Relaxed surfaces of Y2CdPb3 (Cmmm)

Miller indices refer to the conventional cell with roughly a = 4.5 Å, b = 15.8 Å, c = 4.7 Å. A slab's termination, or an adsorbate's site, needn't be the most stable one. Unless it was free, the lattice is the bulk crystal's, which may come from another functional.

A (010) slab (2 Cd, 6 Pb and 4 Y atoms), relaxed in r2SCAN:
12
Lattice="4.4611 0 0 0 4.65 0 0 0 28.6011" pbc="T T F"
Pb 0 2.325 7.747
Y 2.231 0 8.09
Pb 0 0 10.373
Cd 2.231 2.325 10.395
Y 2.231 0 12.731
Pb 0 2.325 13.114
Pb 2.231 2.325 15.487
Y 0 0 15.87
Pb 2.231 0 18.228
Cd 0 2.325 18.206
Y 0 0 20.511
Pb 2.231 2.325 20.854

A (131) slab (5 Cd, 15 Pb and 10 Y atoms), relaxed in r2SCAN:
30
Lattice="6.4439 0 0 -1.8114 9.2138 0 0 0 26.539" pbc="T T F"
Pb 3.131 1.707 7.49
Cd -0.159 1.807 7.72
Pb 1.346 4.944 7.74
Pb 3.168 7.93 7.67
Y 4.526 4.642 7.909
Y -0.081 8.109 8.04
Cd 3.313 0.176 10.435
Y 1.528 2.9 10.387
Pb 6.44 0.01 10.476
Pb -0.136 6.059 10.477
Pb 4.742 3.178 10.657
Y 3.024 6.409 10.711
Y 4.932 1.155 13.139
Pb 3.192 4.39 13.248
Pb 1.707 1.45 13.291
Pb 1.544 7.527 13.27
Cd 4.766 7.527 13.27
Y -0.032 4.685 13.4
Y 0.064 8.645 15.828
Pb 0.157 2.661 15.882
Cd 1.587 5.663 16.104
Pb 4.904 5.83 16.063
Pb 3.224 8.994 16.062
Y 3.372 2.94 16.152
Y 3.17 6.944 18.499
Y 0.374 1.197 18.63
Pb 3.554 0.895 18.799
Cd 5.058 4.033 18.819
Pb -0.079 7.124 18.869
Pb 1.768 4.133 19.049

A (151) slab (5 Cd, 15 Pb and 10 Y atoms), relaxed in r2SCAN:
30
Lattice="6.4439 0 0 1.277 11.2404 0 0 0 25.9471" pbc="T T F"
Pb 6.192 10.916 7.851
Pb 3.139 2.385 8.165
Y 2.958 10.823 8.198
Cd 6.291 2.414 8.472
Pb 1.266 5.423 9.171
Y 4.511 5.09 9.274
Pb 3.066 8.08 9.735
Y 6.267 8.452 10.159
Cd 3.375 0.18 10.741
Pb 0.059 0.01 10.801
Y 1.576 2.837 11.295
Pb 4.79 3.009 11.599
Pb 6.288 5.858 12.093
Y 3.023 6.164 12.359
Cd 1.411 8.936 12.974
Pb 4.633 8.936 12.974
Y 4.965 0.467 13.588
Pb 1.7 0.773 13.854
Pb 3.199 3.622 14.348
Y 6.412 3.793 14.652
Pb 1.486 6.621 15.146
Cd 4.613 6.451 15.206
Y 2.998 9.419 15.788
Pb 6.199 9.791 16.212
Y 3.477 1.54 16.673
Pb 0.278 1.208 16.776
Cd 1.697 4.216 17.475
Y 6.308 7.048 17.749
Pb 4.849 4.246 17.782
Pb 3.073 6.955 18.096

A (130) slab (10 Cd, 30 Pb and 20 Y atoms), relaxed in r2SCAN:
60
Lattice="9.3001 0 0 0 10.3128 0 0 0 32.4168" pbc="T T F"
Pb 6.975 8.516 7.676
Cd 6.975 1.454 7.947
Pb 6.975 5.158 8
Pb 0.131 10.182 9.099
Pb 4.519 10.182 9.099
Y 4.742 3.169 9.422
Y 9.208 3.169 9.422
Y 4.747 7.01 9.72
Y 9.203 7.01 9.72
Pb 2.325 5.139 10.531
Cd 6.975 9.107 10.881
Cd 2.325 8.836 10.971
Pb 2.325 1.988 11.125
Pb 6.975 5.211 11.144
Pb 6.975 1.98 11.301
Y 0.021 0.346 12.673
Y 4.629 0.346 12.673
Pb 0.004 7.448 12.817
Pb 4.646 7.448 12.817
Y 0.074 4.205 12.97
Y 4.576 4.205 12.97
Pb 2.325 2.483 14.452
Pb 6.975 2.506 14.496
Cd 6.975 5.944 14.511
Cd 2.325 5.996 14.495
Pb 2.325 9.524 14.586
Pb 6.975 9.535 14.587
Y 4.67 7.752 15.992
Y 9.28 7.752 15.992
Pb 0 4.524 16.208
Pb 4.65 4.524 16.208
Y 0.02 1.296 16.425
Y 4.63 1.296 16.425
Pb 2.325 9.825 17.83
Pb 6.975 9.836 17.831
Cd 2.325 3.103 17.906
Cd 6.975 3.051 17.922
Pb 2.325 6.541 17.921
Pb 6.975 6.564 17.965
Y 4.724 4.842 19.447
Y 9.226 4.842 19.447
Pb 4.654 1.599 19.599
Pb 9.296 1.599 19.599
Y 4.671 8.702 19.744
Y 9.279 8.702 19.744
Pb 2.325 7.067 21.116
Pb 2.325 3.836 21.273
Pb 6.975 7.06 21.291
Cd 6.975 0.211 21.445
Cd 2.325 10.253 21.536
Pb 6.975 3.908 21.886
Y 0.097 2.038 22.697
Y 4.553 2.038 22.697
Y 0.092 5.878 22.995
Y 4.558 5.878 22.995
Pb 4.781 9.178 23.318
Pb 9.169 9.178 23.318
Pb 2.325 3.889 24.417
Cd 2.325 7.593 24.47
Pb 2.325 0.531 24.741
